Relaxed surfaces of AlCu2Ni (F-43m)

Miller indices refer to the conventional cell with roughly a = 5.7 Å. A slab's termination, or an adsorbate's site, needn't be the most stable one. Unless it was free, the lattice is the bulk crystal's, which may come from another functional.

A (110) slab (7 Al, 14 Cu and 7 Ni atoms), relaxed in r2SCAN:
28
Lattice="4.0396 0 0 0 5.7129 0 0 0 26.2589" pbc="T T F"
Al 0 0.048 6.998
Cu 0 2.834 7.083
Cu 2.02 4.315 7.104
Ni 2.02 1.397 7.19
Cu 0 1.406 9.09
Al 2.02 2.866 9.094
Ni 0 4.299 9.057
Cu 2.02 5.699 9.143
Ni 2.02 1.438 11.109
Cu 0 2.86 11.088
Cu 2.02 4.273 11.121
Al 0 5.703 11.113
Cu 2.02 0.002 13.129
Cu 0 1.437 13.129
Al 2.02 2.853 13.129
Ni 0 4.273 13.129
Ni 2.02 1.438 15.15
Cu 2.02 4.273 15.138
Al 0 5.703 15.146
Cu 0 2.86 15.171
Cu 2.02 5.699 17.116
Cu 0 1.406 17.169
Al 2.02 2.866 17.165
Ni 0 4.299 17.202
Ni 2.02 1.397 19.069
Cu 0 2.834 19.176
Cu 2.02 4.315 19.155
Al 0 0.048 19.261

A (111) slab (10 Al, 20 Cu and 10 Ni atoms), relaxed in r2SCAN with the first 18 atoms held:
40
Lattice="4.0396 0 0 0 6.9969 0 0 0 30.6318" pbc="T T F"
Ni 0 0 12.018
Ni 2.02 3.498 12.018
Al 0 2.332 12.842
Al 2.02 5.831 12.842
Cu 2.02 1.166 13.667
Cu 0 4.665 13.667
Cu 0 0 14.491
Cu 2.02 3.498 14.491
Ni 0 2.332 15.316
Ni 2.02 5.831 15.316
Al 2.02 1.166 16.14
Al 0 4.665 16.14
Cu 0 0 16.965
Cu 2.02 3.498 16.965
Cu 0 2.332 17.79
Cu 2.02 5.831 17.79
Ni 2.02 1.166 18.614
Ni 0 4.665 18.614
Cu 0 6.935 7.328
Cu 2.02 5.679 7.934
Cu 0 2.314 8.023
Ni 2.02 0.999 8.612
Ni 0 4.695 8.834
Al 2.02 3.397 9.277
Al 0 0.038 9.654
Cu 0 2.418 10.419
Cu 2.02 5.731 10.376
Cu 2.02 1.15 11.13
Cu 0 4.684 11.255
Al 0 6.981 19.415
Al 2.02 3.511 19.494
Cu 0 2.274 20.214
Cu 2.02 5.899 20.284
Cu 0 4.628 20.971
Cu 2.02 1.248 21.265
Ni 0 6.953 21.89
Ni 2.02 3.638 22.048
Al 0 2.285 22.639
Al 2.02 6.04 22.777
Cu 0 4.701 23.306

A (331) slab (8 Al, 16 Cu and 8 Ni atoms), relaxed in r2SCAN with the first 12 atoms held:
32
Lattice="4.0396 0 0 2.0198 8.8042 0 0 0 24.2974" pbc="T T F"
Al 4.04 6.487 10.347
Cu 2.02 5.097 10.674
Cu 4.04 3.707 11.002
Ni 2.02 2.317 11.33
Al 4.04 0.927 11.657
Cu 4.04 8.341 11.985
Cu 2.02 6.951 12.313
Ni 4.04 5.561 12.64
Al 2.02 4.17 12.968
Cu 4.04 2.78 13.296
Cu 2.02 1.39 13.623
Ni 0 0 13.951
Cu 4.04 2.681 7.223
Ni 2.02 1.276 7.579
Al 2.02 8.78 7.665
Cu 4.04 7.427 8.073
Cu 2.02 6.032 8.37
Ni 4.04 4.684 8.765
Al 2.02 3.338 8.853
Cu 4.04 1.843 9.408
Cu 2.02 0.442 9.771
Ni 2.02 7.871 10.009
Al 4.04 7.422 14.25
Cu 2.02 6.021 14.573
Cu 4.04 4.618 14.834
Ni 2.02 3.208 15.446
Al 4.04 1.824 15.63
Cu 2.02 0.418 15.908
Cu 2.02 7.856 16.232
Ni 4.04 6.469 16.436
Al 2.02 5.27 16.93
Cu 4.04 3.883 17.045

A (211) slab (9 Al, 18 Cu and 9 Ni atoms), relaxed in r2SCAN with the first 12 atoms held:
36
Lattice="4.0396 0 0 0 9.8951 0 0 0 23.4692" pbc="T T F"
Al 0 0 10.568
Cu 0 2.474 10.568
Cu 0 4.948 10.568
Ni 0 7.421 10.568
Cu 2.02 1.649 11.735
Ni 2.02 4.123 11.735
Al 2.02 6.597 11.735
Cu 2.02 9.07 11.735
Ni 0 0.825 12.901
Al 0 3.298 12.901
Cu 0 5.772 12.901
Cu 0 8.246 12.901
Cu 2.02 4.953 7.24
Cu 2.02 2.512 7.256
Ni 2.02 7.458 7.301
Al 2.02 9.886 7.252
Al 0 6.363 8.041
Cu 0 1.441 8.129
Ni 0 3.914 8.216
Cu 0 8.828 8.155
Cu 2.02 5.903 9.442
Ni 2.02 0.925 9.459
Al 2.02 3.392 9.469
Cu 2.02 8.351 9.485
Cu 2.02 2.366 14.003
Cu 2.02 4.837 13.995
Ni 2.02 7.302 14.028
Al 2.02 9.79 14.009
Ni 0 4.311 15.325
Al 0 6.772 15.308
Cu 0 1.854 15.351
Cu 0 9.315 15.385
Ni 2.02 0.791 16.147
Cu 2.02 5.703 16.213
Cu 2.02 8.23 16.22
Al 2.02 3.249 16.254
